Relaxed point defects in ZrSn2O6 (P-31m)

Each is one defect in a periodic cell, named by the atoms that it adds and removes. Nearby atoms may have rearranged, and its site needn't be the most stable one. Unless it was free, the lattice is the bulk crystal's, which may come from another functional.

One interstitial S atom (O48SSn16Zr8, charge -1, atomic moments summing to 0.8 μB), loosely relaxed in r2SCAN:
73
Lattice="10.5332 0 0 5.2666 9.122 0 2.6333 -4.561 9.158" pbc="T T T"
Zr 5.25 -0.01 0.024
Zr 13.141 4.588 0.009
Zr 15.796 9.094 0.024
O 1.848 0.479 0.94
O 7.079 0.01 1.147
O 9.958 7.646 1.144
S 7.274 7.839 1.051
O 9.677 1.546 1.176
O 4.442 1.616 1.174
O 7.041 3.022 1.151
O 12.298 3.12 1.219
O 9.689 4.53 1.156
O 4.37 4.574 1.174
O 6.926 5.816 1.165
O 12.278 6.069 1.184
O 14.81 7.593 1.171
Sn 7.913 1.521 2.206
Sn 10.487 6.094 2.242
Sn 2.716 1.629 2.313
Sn 10.558 3.044 2.297
Sn 5.314 3.099 2.27
Sn 5.234 6.117 2.251
Sn 13.106 7.596 2.287
O 6.133 -1.535 3.427
O 8.68 0.027 3.392
O 3.689 0.257 3.441
O 11.443 1.501 3.376
O 6.212 1.587 3.375
O 8.804 2.973 3.383
O 14.1 3.121 3.406
O 6.131 4.596 3.405
O 11.394 4.58 3.387
O 8.841 5.861 3.418
O 13.994 6.083 3.368
Sn 2.565 -1.473 3.53
O 11.019 -1.546 3.566
Zr 5.414 0.09 4.583
Zr 10.358 0.083 4.607
Zr 7.894 4.416 4.595
Zr 13.145 4.609 4.566
O 4.358 -1.492 5.689
O 12.294 -0.019 5.682
O 6.962 2.956 5.741
O 12.253 3.028 5.725
O 9.672 4.552 5.747
O 14.934 4.577 5.734
O 7.04 6.115 5.672
O 9.6 -1.483 5.807
O 7.082 -0.004 5.801
O 4.416 1.545 5.771
O 9.596 1.587 5.79
O 12.281 6.124 5.768
Sn 5.243 -3.02 6.82
Sn 10.536 -3.027 6.801
Sn 13.169 1.533 6.8
Sn 7.896 -1.54 6.946
Sn 13.163 -1.506 6.876
Sn 7.871 1.51 6.921
Sn 10.534 3.069 6.89
Sn 15.78 3.068 6.88
O 8.704 3.091 7.839
O 3.495 -3.013 7.902
O 6.105 -1.514 7.95
O 11.418 -1.548 7.924
O 14.013 0.025 7.938
O 11.42 1.519 7.919
O 14.036 3.039 7.912
O 11.414 4.6 7.922
O 16.692 4.591 7.915
O 8.837 -3.026 7.963
O 8.75 0.004 7.99
O 6.127 1.557 7.991
Zr 10.563 -0.008 9.149

One interstitial S atom (O48SSn16Zr8, charge +1, atomic moments summing to 0.7 μB), loosely relaxed in r2SCAN:
73
Lattice="10.5332 0 0 5.2666 9.122 0 2.6333 -4.561 9.158" pbc="T T T"
Zr 13.175 4.594 0.033
O 7.108 -0.016 1.099
O 1.744 0.275 1.08
O 9.685 1.573 1.134
O 6.994 3.002 1.125
O 9.916 7.648 1.072
O 4.399 1.569 1.193
O 12.316 3.061 1.192
O 4.377 4.604 1.192
O 9.664 4.553 1.17
O 6.946 5.777 1.208
O 12.268 6.069 1.184
O 14.924 7.623 1.203
S 7.512 7.763 1.187
Sn 7.909 1.523 2.142
Sn 10.448 6.139 2.237
Sn 2.685 1.555 2.335
Sn 5.276 3.097 2.253
Sn 10.58 3.067 2.267
Sn 5.294 6.12 2.315
Sn 13.126 7.575 2.256
O 8.681 0.032 3.35
O 6.21 1.589 3.343
O 8.809 2.964 3.344
O 6.128 -1.503 3.392
O 11.419 1.526 3.391
O 14.073 3.072 3.399
O 6.138 4.565 3.431
O 11.37 4.614 3.369
O 14.042 6.11 3.376
O 3.614 0.132 3.486
O 8.796 5.964 3.465
O 11.186 -1.486 3.563
Sn 2.598 -1.492 4.032
Zr 5.465 0.133 4.546
Zr 13.129 4.599 4.534
Zr 10.294 0.144 4.571
Zr 7.922 4.338 4.551
O 4.219 -1.5 5.634
O 12.354 -0.115 5.64
O 7.103 6.232 5.624
O 4.422 1.538 5.746
O 12.249 3.027 5.712
O 14.944 4.588 5.686
O 12.257 6.135 5.722
O 9.587 -1.447 5.754
O 7.079 0.029 5.792
O 9.582 1.607 5.803
O 6.989 2.972 5.767
O 9.648 4.532 5.754
Sn 10.517 -2.991 6.711
Sn 5.233 -3.027 6.771
Sn 13.177 1.535 6.771
Sn 15.771 3.078 6.848
Sn 7.876 -1.528 6.909
Sn 10.546 3.066 6.913
Sn 7.873 1.524 6.969
Sn 13.161 -1.496 7.075
O 16.698 4.643 7.837
O 3.532 -3.042 7.941
O 8.825 -3.021 7.904
O 11.368 -1.575 7.938
O 6.062 -1.497 7.883
O 11.426 1.474 7.874
O 8.741 3.082 7.941
O 14.035 3.055 7.876
O 11.399 4.618 7.925
O 8.73 -0.009 7.991
O 14.019 0.069 7.97
O 6.12 1.595 8.005
Zr 7.905 -4.547 9.128
Zr 10.533 -0.01 9.148
Zr 18.339 4.563 9.11

One interstitial S atom (O48SSn16Zr8, charge +3, atomic moments summing to 0.8 μB), loosely relaxed in r2SCAN:
73
Lattice="10.5332 0 0 5.2666 9.122 0 2.6333 -4.561 9.158" pbc="T T T"
Zr 2.683 4.59 0.037
Zr 5.409 0.049 0.107
Zr 15.71 8.97 0.165
O 9.674 4.494 1.14
O 4.338 1.515 1.157
O 9.682 1.505 1.249
O 7.033 2.981 1.15
O 4.436 4.621 1.241
O 12.353 6.188 1.206
O 9.595 7.662 1.162
O 7.026 -0.053 1.311
O 1.708 -0.025 1.281
O 12.275 3.075 1.264
O 7.077 6.071 1.3
O 14.877 7.559 1.321
Sn 10.522 6.089 1.952
Sn 5.267 3.034 2.181
Sn 2.6 1.516 2.311
Sn 7.93 1.518 2.313
Sn 10.529 3.056 2.359
Sn 5.298 6.077 2.372
Sn 7.918 7.611 2.385
Sn 13.153 7.567 2.498
O 3.516 0.035 3.418
O 6.156 1.585 3.368
O 8.76 3.047 3.404
O 14.103 2.981 3.389
O 6.087 4.504 3.415
O 6.032 -1.629 3.485
O 11.453 -1.562 3.492
O 8.746 0.005 3.471
O 11.423 1.584 3.477
O 11.354 4.717 3.451
O 8.946 6.071 3.457
O 14.08 6.05 3.487
Zr 10.544 0.007 4.642
Zr 5.229 0.276 4.635
Zr 7.71 4.399 4.629
Zr 13.395 4.438 4.638
Sn 10.537 6.083 4.902
O 4.404 -1.424 5.714
O 9.573 4.51 5.692
O 12.365 6.013 5.711
O 9.649 -1.535 5.803
O 6.998 -0.003 5.755
O 12.313 0.022 5.798
O 9.603 1.529 5.771
O 4.331 1.64 5.84
O 6.947 2.97 5.82
O 15.026 4.57 5.836
O 12.259 3.109 5.863
O 7.106 6.06 5.859
Sn 7.853 -1.558 6.848
Sn 10.453 3.041 6.836
Sn 10.573 -2.983 6.934
Sn 13.24 -1.497 6.854
Sn 7.877 1.471 6.922
Sn 13.114 1.535 6.945
Sn 15.786 3.072 7.031
S 5.209 -3.173 7.867
O 8.758 -3.056 7.967
O 11.513 -1.521 7.999
O 8.807 -0.027 7.957
O 14.056 0.001 7.985
O 11.368 1.581 8.007
O 8.743 3.031 7.983
O 3.646 -3.16 8.108
O 6.333 -1.228 8.107
O 6.17 1.596 8.052
O 13.999 3.043 8.056
O 16.646 4.607 8.075
O 11.146 4.556 8.17
Zr 10.486 -0.003 9.141

One interstitial S atom (O48SSn16Zr8, charge +5, atomic moments summing to 0.8 μB), loosely relaxed in r2SCAN:
73
Lattice="10.5332 0 0 5.2666 9.122 0 2.6333 -4.561 9.158" pbc="T T T"
Zr 5.489 0.027 0.098
Zr 13.139 4.707 0.1
Zr 15.667 8.976 0.154
O 4.311 1.515 1.148
O 7.036 2.972 1.144
O 9.668 4.492 1.11
O 9.594 7.69 1.127
O 1.767 0.054 1.205
O 9.694 1.502 1.244
O 4.398 4.573 1.165
O 7.064 6.076 1.25
O 12.332 6.185 1.199
O 7.074 -0.059 1.309
O 12.303 3.069 1.266
O 14.857 7.554 1.284
Sn 10.478 6.099 1.942
Sn 5.274 3.032 2.18
Sn 7.944 1.53 2.327
Sn 10.522 3.067 2.348
Sn 5.3 6.069 2.32
Sn 7.904 7.622 2.341
Sn 2.599 1.528 2.426
Sn 13.161 7.576 2.528
O 11.435 -1.526 3.418
O 3.511 0.013 3.429
O 6.146 1.562 3.354
O 14.129 3 3.41
O 8.763 3.058 3.407
O 6.088 4.513 3.385
O 11.337 4.724 3.42
O 14.092 6.032 3.443
O 8.928 6.089 3.428
O 6.031 -1.638 3.458
O 8.73 0.016 3.502
O 11.407 1.611 3.497
Zr 10.547 0.011 4.647
Zr 5.217 0.262 4.637
Zr 7.708 4.392 4.623
Zr 13.405 4.461 4.647
Sn 10.52 6.073 4.864
O 4.429 -1.441 5.705
O 9.566 4.543 5.702
O 12.342 6.019 5.68
O 9.678 -1.552 5.783
O 12.322 0.036 5.793
O 9.621 1.524 5.81
O 4.31 1.632 5.827
O 6.964 2.928 5.814
O 15.046 4.573 5.826
O 6.932 -0.071 5.876
O 12.259 3.158 5.897
O 7.144 6.053 5.871
Sn 7.883 -1.617 6.788
Sn 13.271 -1.479 6.823
Sn 10.448 3.107 6.84
Sn 10.615 -2.987 6.919
Sn 7.912 1.451 6.934
Sn 13.084 1.553 6.946
Sn 15.8 3.045 6.989
O 8.772 -3.047 7.954
O 11.543 -1.519 7.988
O 8.692 -0.121 7.994
O 14.08 0.015 7.98
O 6.165 1.53 8.037
O 11.343 1.623 8.015
O 8.756 3.057 7.995
O 11.293 4.878 8.032
O 3.842 -3.094 8.066
O 5.922 -1.788 8.056
O 14.034 3.034 8.056
O 16.653 4.58 8.057
S 5.267 -3.058 8.573
Zr 10.491 -0.025 9.123

One interstitial Ag atom (AgO48Sn16Zr8, charge +1), loosely relaxed in r2SCAN:
73
Lattice="10.5332 0 0 5.2666 9.122 0 2.6333 -4.561 9.158" pbc="T T T"
Zr 7.871 4.562 0.002
Zr 15.79 9.117 0.007
Zr 5.304 0.042 0.066
O 9.576 1.508 1.217
O 12.354 3.009 1.175
O 4.438 4.552 1.179
O 9.663 4.629 1.235
O 7.043 6.152 1.2
O 14.865 7.622 1.232
O 1.733 0.061 1.326
O 7.054 0.055 1.291
O 4.407 1.549 1.313
O 7.097 3.05 1.346
O 12.27 6.054 1.303
O 9.664 7.609 1.27
Sn 10.548 3.045 1.993
Sn 5.264 6.107 2.198
Sn 5.294 3.051 2.326
Sn 13.139 7.628 2.325
Sn 7.921 1.528 2.444
Sn 2.659 1.566 2.392
Sn 10.523 6.087 2.394
Sn 7.922 7.641 2.356
O 11.427 -1.583 3.414
O 14.071 3.101 3.437
O 6.076 4.624 3.408
O 8.755 6.106 3.449
O 14.103 6.149 3.406
O 6.148 -1.533 3.47
O 3.482 0.034 3.484
O 8.795 -0.016 3.469
O 6.171 1.574 3.507
O 11.336 1.677 3.49
O 8.948 3.075 3.516
O 11.357 4.436 3.493
Zr 10.531 -0.225 4.648
Zr 7.701 4.714 4.644
Zr 13.387 4.695 4.64
Zr 5.271 0.022 4.661
Sn 10.548 3.067 4.947
O 9.692 1.452 5.737
O 12.367 3.129 5.748
O 9.574 4.61 5.746
O 9.642 -1.581 5.844
O 4.39 -1.541 5.792
O 7.066 0.027 5.786
O 12.307 0.013 5.761
O 4.357 1.56 5.802
O 7.012 3.064 5.759
O 15.006 4.607 5.842
O 12.299 6.11 5.765
O 6.972 6.166 5.839
Sn 5.264 -3.069 6.893
Sn 7.862 -1.507 6.933
Sn 13.201 -1.461 6.924
Sn 7.955 1.555 6.856
Sn 13.125 1.578 6.902
Sn 15.814 3.028 6.927
Sn 10.544 -3.018 7.046
O 3.51 -3.023 7.99
O 6.115 -1.468 7.967
O 8.773 0.024 7.975
O 14.078 0.036 7.996
O 6.154 1.512 7.969
O 14.049 3.059 8.003
O 16.623 4.552 8.046
O 8.812 -2.931 8.082
O 11.482 -1.543 8.068
O 11.554 1.226 8.055
O 8.437 3.036 8.075
O 11.618 4.925 8.107
Ag 10.558 3.108 8.225
Zr 5.3 0.046 9.136

One interstitial Ag atom (AgO48Sn16Zr8, charge +3, atomic moments summing to 1.9 μB), loosely relaxed in r2SCAN:
73
Lattice="10.5332 0 0 5.2666 9.122 0 2.6333 -4.561 9.158" pbc="T T T"
Zr 10.416 0.051 0.032
Zr 7.876 4.482 0.036
Zr 13.207 4.599 0.074
Ag 7.941 7.634 0.275
O 7.11 0.002 1.141
O 9.813 7.696 1.146
O 1.632 0.065 1.178
O 4.396 1.528 1.178
O 9.664 1.609 1.153
O 6.977 3.022 1.167
O 12.329 3.021 1.182
O 4.428 4.641 1.193
O 9.647 4.577 1.198
O 7.027 5.982 1.154
O 12.244 6.086 1.21
O 14.932 7.626 1.207
Sn 7.913 1.546 2.212
Sn 2.651 1.426 2.282
Sn 5.22 3.09 2.264
Sn 10.61 3.085 2.284
Sn 10.434 6.148 2.296
Sn 5.371 6.172 2.295
Sn 13.146 7.562 2.276
O 6.135 -1.492 3.4
O 8.689 0.02 3.358
O 11.412 1.513 3.386
O 6.206 1.628 3.372
O 8.83 2.994 3.372
O 14.031 3.015 3.364
O 6.156 4.589 3.382
O 11.391 4.622 3.392
O 14.114 6.125 3.383
O 11.367 -1.438 3.48
O 3.617 0.056 3.477
O 8.742 6.021 3.456
Sn 2.66 -1.485 4.272
Zr 10.326 0.086 4.527
Zr 7.881 4.361 4.53
Zr 13.209 4.6 4.492
Zr 5.478 0.161 4.565
O 4.239 -1.475 5.732
O 9.618 -1.478 5.736
O 12.363 -0.109 5.749
O 12.339 2.99 5.655
O 9.647 4.609 5.709
O 14.984 4.571 5.687
O 7.129 6.239 5.7
O 7.093 0.043 5.807
O 4.444 1.541 5.778
O 9.565 1.557 5.75
O 7.058 3.001 5.832
O 12.267 6.083 5.769
Sn 10.571 3.068 6.591
Sn 10.54 -3.001 6.723
Sn 5.248 -3.014 6.821
Sn 13.213 1.544 6.822
Sn 7.885 -1.524 6.879
Sn 15.806 3.076 6.874
Sn 7.908 1.525 7.012
Sn 13.181 -1.486 7.219
O 8.838 -3.004 7.913
O 6.098 -1.502 7.918
O 11.384 1.568 7.892
O 14.051 3.075 7.915
O 11.401 4.508 7.926
O 16.688 4.649 7.872
O 3.568 -3.057 8.002
O 11.356 -1.574 7.985
O 8.768 -0.023 7.993
O 6.154 1.6 8.037
O 8.889 3.088 7.983
O 14.025 0.105 8.051
Zr 8.038 -4.482 9.136

One interstitial Ag atom (AgO48Sn16Zr8, charge -1), loosely relaxed in r2SCAN:
73
Lattice="10.5332 0 0 5.2666 9.122 0 2.6333 -4.561 9.158" pbc="T T T"
Zr 10.501 -0.016 0.031
Zr 10.571 9.088 0.002
O 4.343 1.532 1.147
O 7.029 3.01 1.138
O 1.771 -0.006 1.23
O 9.682 4.542 1.224
O 4.409 4.622 1.185
O 7.026 -0.057 1.284
O 9.652 1.516 1.272
O 12.265 3.056 1.251
O 7.067 6.099 1.251
O 12.303 6.128 1.259
O 9.659 7.582 1.271
O 14.874 7.607 1.253
Sn 5.263 3.058 2.164
Sn 2.617 1.527 2.326
Sn 7.894 1.506 2.281
Sn 5.282 6.11 2.281
Sn 10.542 6.069 2.251
Sn 10.516 3.04 2.37
Sn 7.925 7.608 2.372
Sn 13.166 7.59 2.423
O 6.141 1.614 3.344
O 6.075 4.536 3.349
O 11.429 -1.528 3.424
O 3.514 0.05 3.387
O 11.422 1.548 3.447
O 8.726 3.022 3.372
O 14.116 3.003 3.358
O 14.105 6.069 3.41
O 6.109 -1.58 3.532
O 8.74 0.014 3.465
O 11.391 4.604 3.491
O 8.836 6.072 3.501
Zr 10.524 -0.002 4.635
Zr 5.272 0.194 4.611
Zr 7.738 4.459 4.603
Zr 13.339 4.487 4.611
Sn 10.528 6.087 5.46
O 4.227 -1.126 5.701
O 9.401 4.217 5.696
O 12.702 6.045 5.704
O 9.695 -1.506 5.816
O 7.047 0.01 5.766
O 12.262 0.025 5.794
O 9.65 1.483 5.81
O 4.354 1.641 5.782
O 6.945 2.95 5.794
O 12.283 3.026 5.75
O 15.041 4.544 5.796
O 7.004 6.1 5.756
Sn 10.555 -3.023 6.914
Sn 7.916 -1.531 6.904
Sn 13.173 -1.499 6.887
Sn 7.908 1.503 6.912
Sn 13.146 1.532 6.882
Sn 10.515 3.041 6.891
Sn 15.801 3.046 6.967
O 8.815 -3.036 8.028
O 11.398 -1.487 7.984
O 8.812 0.011 7.997
O 14.006 0.038 8.02
O 11.411 1.497 7.981
O 6.17 1.574 8.028
O 8.773 2.998 8.036
O 14.072 2.979 8.031
O 16.608 4.567 8.045
O 3.121 -3.037 8.063
O 6.322 -1.198 8.059
O 11.603 4.233 8.06
Ag 5.247 -3.049 8.259
Zr 10.548 0.011 9.154
Zr 15.789 0.047 9.156

One interstitial Ag atom (AgO48Sn16Zr8, atomic moments summing to 0.8 μB), loosely relaxed in r2SCAN:
73
Lattice="10.5332 0 0 5.2666 9.122 0 2.6333 -4.561 9.158" pbc="T T T"
Zr 10.502 -0.016 0.046
O 1.773 -0.011 1.238
O 4.34 1.536 1.157
O 7.031 3 1.156
O 9.676 4.511 1.196
O 4.416 4.624 1.202
O 12.337 6.135 1.235
O 9.639 7.606 1.249
O 7.01 -0.059 1.316
O 9.649 1.517 1.291
O 12.267 3.071 1.276
O 7.072 6.088 1.278
O 14.875 7.607 1.274
Sn 10.545 6.067 2.112
Sn 5.264 3.056 2.167
Sn 2.615 1.521 2.32
Sn 7.899 1.503 2.302
Sn 5.278 6.114 2.3
Sn 10.513 3.04 2.381
Sn 7.927 7.608 2.382
Sn 13.166 7.587 2.44
O 11.436 -1.53 3.443
O 3.519 0.045 3.412
O 6.141 1.615 3.369
O 8.73 3.034 3.405
O 14.112 2.996 3.374
O 6.074 4.537 3.373
O 14.091 6.06 3.442
O 6.075 -1.63 3.534
O 8.741 0.01 3.486
O 11.426 1.55 3.456
O 11.356 4.659 3.498
O 8.898 6.07 3.506
Zr 10.534 0.006 4.645
Zr 5.263 0.229 4.621
Zr 7.709 4.447 4.615
Zr 13.366 4.457 4.622
Sn 10.525 6.085 5.169
O 4.313 -1.273 5.721
O 12.288 3.025 5.749
O 9.482 4.375 5.721
O 12.527 6.026 5.719
O 9.666 -1.528 5.795
O 7.036 0.017 5.754
O 12.296 0.007 5.793
O 9.653 1.526 5.802
O 4.36 1.62 5.808
O 6.957 2.974 5.816
O 15.017 4.542 5.819
O 7.01 6.092 5.757
Sn 10.562 -3.011 6.919
Sn 7.891 -1.542 6.872
Sn 13.195 -1.516 6.893
Sn 7.914 1.498 6.916
Sn 13.132 1.529 6.902
Sn 10.519 3.071 6.896
Sn 15.8 3.044 7.005
O 8.804 -3.028 7.999
O 11.401 -1.478 7.974
O 8.808 -0.003 7.978
O 14.026 0.029 8.005
O 11.397 1.502 7.987
O 6.186 1.569 8.033
O 8.775 3.014 8.019
O 14.064 2.972 8.046
O 3.122 -3.035 8.09
Ag 5.239 -3.043 8.145
O 6.335 -1.213 8.064
O 11.613 4.256 8.054
O 16.599 4.577 8.06
Zr 10.521 0.002 9.141
Zr 15.809 0.024 9.154
Zr 13.206 4.559 9.153

One interstitial Ag atom (AgO48Sn16Zr8, charge +2, atomic moments summing to 0.9 μB), loosely relaxed in r2SCAN:
73
Lattice="10.5332 0 0 5.2666 9.122 0 2.6333 -4.561 9.158" pbc="T T T"
Zr 7.898 4.523 0.019
Zr 10.472 0.061 0.059
Zr 13.202 4.592 0.067
Ag 7.886 7.598 0.439
O 7.091 -0.007 1.129
O 9.651 1.631 1.145
O 6.975 3.018 1.146
O 1.576 0.243 1.161
O 4.392 1.536 1.181
O 12.324 3.07 1.202
O 4.403 4.628 1.204
O 9.662 4.582 1.194
O 6.975 5.849 1.184
O 12.252 6.089 1.204
O 14.942 7.618 1.208
O 9.81 7.677 1.154
Sn 7.903 1.546 2.177
Sn 2.647 1.462 2.296
Sn 5.236 3.089 2.254
Sn 10.596 3.087 2.29
Sn 10.45 6.146 2.295
Sn 5.352 6.152 2.315
Sn 13.153 7.572 2.26
O 8.698 0.032 3.344
O 6.147 -1.489 3.398
O 6.209 1.619 3.364
O 11.406 1.552 3.431
O 8.811 2.994 3.36
O 14.046 3.022 3.373
O 6.138 4.57 3.42
O 11.384 4.627 3.398
O 14.102 6.132 3.388
O 11.369 -1.426 3.453
O 3.617 0.06 3.466
O 8.75 6.014 3.454
Sn 2.659 -1.489 4.252
Zr 10.326 0.111 4.53
Zr 7.891 4.351 4.54
Zr 13.198 4.596 4.506
Zr 5.483 0.156 4.555
O 4.25 -1.485 5.708
O 9.631 -1.475 5.734
O 12.381 -0.128 5.706
O 12.338 3.01 5.663
O 9.651 4.568 5.73
O 14.973 4.574 5.699
O 12.273 6.109 5.738
O 7.125 6.234 5.683
O 7.097 0.048 5.8
O 4.46 1.548 5.769
O 9.566 1.578 5.755
O 7.056 3 5.839
Sn 10.538 -3.004 6.739
Sn 10.593 3.052 6.687
Sn 5.259 -3.03 6.805
Sn 13.223 1.534 6.792
Sn 7.892 -1.524 6.874
Sn 15.809 3.084 6.892
Sn 7.911 1.529 7.016
Sn 13.178 -1.49 7.195
O 11.432 1.485 7.809
O 8.823 -3.014 7.911
O 6.099 -1.503 7.904
O 14.048 3.062 7.915
O 11.42 4.539 7.91
O 16.694 4.654 7.874
O 3.57 -3.051 7.969
O 11.362 -1.578 7.978
O 8.765 -0.027 7.983
O 14.043 0.092 8.021
O 6.155 1.598 8.036
O 8.901 3.053 8.033
Zr 7.98 -4.5 9.123

One interstitial Ni atom (NiO48Sn16Zr8, charge +2, atomic moments summing to 2 μB), loosely relaxed in r2SCAN:
73
Lattice="10.5332 0 0 5.2666 9.122 0 2.6333 -4.561 9.158" pbc="T T T"
O 7.011 3.023 1.145
O 7.038 -0.005 1.179
O 1.794 0.105 1.225
O 4.267 1.495 1.203
O 9.674 1.526 1.181
O 12.36 2.947 1.222
O 4.378 4.566 1.16
O 9.696 4.556 1.173
O 7.021 6.115 1.17
O 12.277 6.111 1.186
O 9.648 7.602 1.187
O 14.903 7.596 1.178
Sn 5.258 3.043 2.215
Sn 7.905 1.532 2.265
Sn 10.537 3.041 2.289
Sn 5.275 6.09 2.268
Sn 10.526 6.077 2.297
Sn 7.907 7.605 2.29
Sn 13.164 7.607 2.317
Sn 2.624 1.518 2.64
O 6.127 1.539 3.333
O 6.144 -1.534 3.398
O 11.412 -1.502 3.365
O 8.741 0.016 3.398
O 8.77 3.035 3.361
O 6.115 4.553 3.351
O 11.446 4.556 3.363
O 8.775 6.076 3.385
O 14.075 6.103 3.38
O 3.516 -0.057 3.467
O 11.353 1.568 3.493
O 14.125 3.064 3.454
Zr 7.839 4.538 4.532
Zr 5.34 0.045 4.577
Zr 10.481 -0.036 4.622
Zr 13.213 4.59 4.577
O 4.339 -1.484 5.686
O 9.665 4.491 5.661
O 12.348 6.144 5.7
O 9.632 -1.538 5.803
O 7.029 -0.02 5.819
O 12.281 0.004 5.769
O 4.376 1.53 5.756
O 9.645 1.521 5.792
O 7.014 3.004 5.755
O 12.299 3.077 5.791
O 14.954 4.581 5.774
O 7.037 6.076 5.791
Sn 5.258 -3.043 6.512
Sn 15.8 3.039 6.837
Sn 10.543 -3.033 6.887
Sn 7.897 -1.525 6.938
Sn 13.171 -1.513 6.864
Sn 7.91 1.523 6.888
Sn 13.158 1.52 6.856
Sn 10.533 3.049 6.865
O 3.623 -3.054 7.931
O 6.061 -1.605 7.948
O 11.364 4.675 7.933
O 8.774 -3.048 7.995
O 11.438 -1.534 7.984
O 8.754 0.004 8.008
O 14.038 -0.003 7.967
O 6.146 1.541 7.975
O 11.425 1.563 7.981
O 14.061 3.02 7.968
O 8.79 3.058 7.972
O 16.661 4.551 7.976
Ni 5.255 -3.042 9.155
Zr 10.555 0.016 9.156
Zr 15.779 0.097 9.155
Zr 13.236 4.498 9.156
Zr 18.363 4.523 9.156

One interstitial Ni atom (NiO48Sn16Zr8, charge +4), loosely relaxed in r2SCAN:
73
Lattice="10.5332 0 0 5.2666 9.122 0 2.6333 -4.561 9.158" pbc="T T T"
Zr 5.374 -0.009 0.045
Zr 13.195 4.684 0.033
Ni 2.628 1.515 0.094
Zr 7.873 4.549 0.074
O 1.777 0.154 1.034
O 4.236 1.474 1.044
O 12.436 2.933 1.053
O 7.07 0.035 1.172
O 9.662 1.497 1.165
O 6.913 3.033 1.16
O 9.711 4.485 1.15
O 4.374 4.584 1.196
O 12.241 6.103 1.154
O 7.075 6.176 1.174
O 9.696 7.617 1.19
O 14.922 7.551 1.151
Sn 10.69 2.93 2.212
Sn 5.094 2.972 2.225
Sn 13.162 7.606 2.214
Sn 7.931 7.793 2.23
Sn 7.898 1.605 2.255
Sn 10.469 6.016 2.282
Sn 5.362 6.084 2.27
O 11.439 -1.432 3.327
O 6.076 1.511 3.299
O 8.849 3.053 3.325
O 6.097 4.504 3.347
O 11.498 4.507 3.3
O 6.181 -1.616 3.381
O 8.646 0.017 3.385
O 8.741 6.131 3.363
O 14.122 6.185 3.356
O 3.614 0.003 3.462
O 11.331 1.456 3.487
O 14.016 3.115 3.482
Sn 13.143 1.512 4.278
Zr 7.865 4.529 4.446
Zr 5.475 -0.083 4.51
Zr 13.254 4.783 4.513
Zr 10.298 -0.093 4.565
O 9.709 4.477 5.64
O 4.374 -1.472 5.712
O 12.348 0.164 5.745
O 4.214 1.515 5.71
O 7.003 2.96 5.673
O 14.951 4.622 5.733
O 9.618 -1.562 5.815
O 9.623 1.477 5.787
O 12.356 2.951 5.78
O 7.109 6.095 5.81
O 12.345 6.154 5.759
O 7.024 -0.091 5.878
Sn 5.246 -3.06 6.522
Sn 15.792 3.055 6.726
Sn 13.192 -1.471 6.834
Sn 10.501 3.013 6.831
Sn 10.59 -3.027 6.883
Sn 7.882 1.513 6.879
Sn 7.919 -1.55 7.029
Sn 13.151 1.54 7.225
O 11.461 -1.47 7.931
O 6.079 1.539 7.885
O 8.764 3.047 7.918
O 16.674 4.529 7.914
O 8.841 -3.053 8.005
O 3.733 -3.044 8.027
O 8.72 0.014 8.048
O 14.054 -0.046 8.017
O 14.129 3.09 7.985
O 11.323 4.73 8.002
O 6.03 -1.71 8.06
O 11.351 1.613 8.065
Zr 18.339 4.477 9.14

One interstitial Ni atom (NiO48Sn16Zr8), loosely relaxed in r2SCAN:
73
Lattice="10.5332 0 0 5.2666 9.122 0 2.6333 -4.561 9.158" pbc="T T T"
Zr 7.902 4.57 0.02
Ni 8.3 8.348 0.585
O 9.933 7.529 1.004
O 1.592 0.276 1.07
O 7.114 0.023 1.182
O 4.429 1.556 1.207
O 9.632 1.568 1.173
O 7.029 3.024 1.189
O 12.315 3.071 1.198
O 4.395 4.55 1.178
O 9.682 4.555 1.184
O 12.345 6.091 1.184
O 14.923 7.604 1.186
O 7.01 5.971 1.257
Sn 2.668 1.527 2.297
Sn 7.92 1.546 2.3
Sn 10.562 3.037 2.273
Sn 5.287 3.057 2.298
Sn 5.247 6.068 2.257
Sn 10.583 6.069 2.251
Sn 13.181 7.615 2.3
Sn 7.879 7.522 2.673
O 6.151 -1.516 3.372
O 8.768 0.02 3.398
O 6.18 1.549 3.405
O 11.431 1.537 3.395
O 8.816 3.037 3.4
O 14.065 3.046 3.399
O 6.136 4.566 3.417
O 11.419 4.561 3.381
O 14.053 6.099 3.391
O 11.323 -1.554 3.465
O 3.506 0.073 3.524
O 8.899 6.026 3.48
Zr 5.315 0.029 4.597
Zr 10.499 0.058 4.599
Zr 7.894 4.501 4.599
Zr 13.173 4.57 4.566
O 9.629 -1.495 5.739
O 12.284 3.034 5.747
O 14.948 4.582 5.718
O 7.042 6.116 5.71
O 4.389 -1.5 5.751
O 7.052 0.016 5.785
O 12.29 0.021 5.754
O 4.398 1.542 5.762
O 9.615 1.544 5.764
O 7.033 3.014 5.772
O 9.672 4.558 5.759
O 12.281 6.092 5.77
Sn 5.251 -3.021 6.845
Sn 10.546 -3.004 6.791
Sn 10.531 3.039 6.822
Sn 15.803 3.058 6.833
Sn 7.901 -1.515 6.87
Sn 13.165 -1.49 6.857
Sn 7.897 1.52 6.925
Sn 13.175 1.539 6.862
O 3.497 -3.004 7.917
O 8.831 -2.992 7.933
O 11.414 -1.52 7.936
O 11.407 1.541 7.947
O 14.075 3.067 7.909
O 16.634 4.6 7.912
O 6.152 -1.533 7.962
O 8.767 -0.002 7.984
O 14.032 0.024 7.965
O 6.144 1.562 7.978
O 8.794 3.043 7.972
O 11.398 4.566 7.958
Zr 13.093 -4.527 9.123
Zr 8.044 -4.516 9.15
Zr 5.268 0 9.152
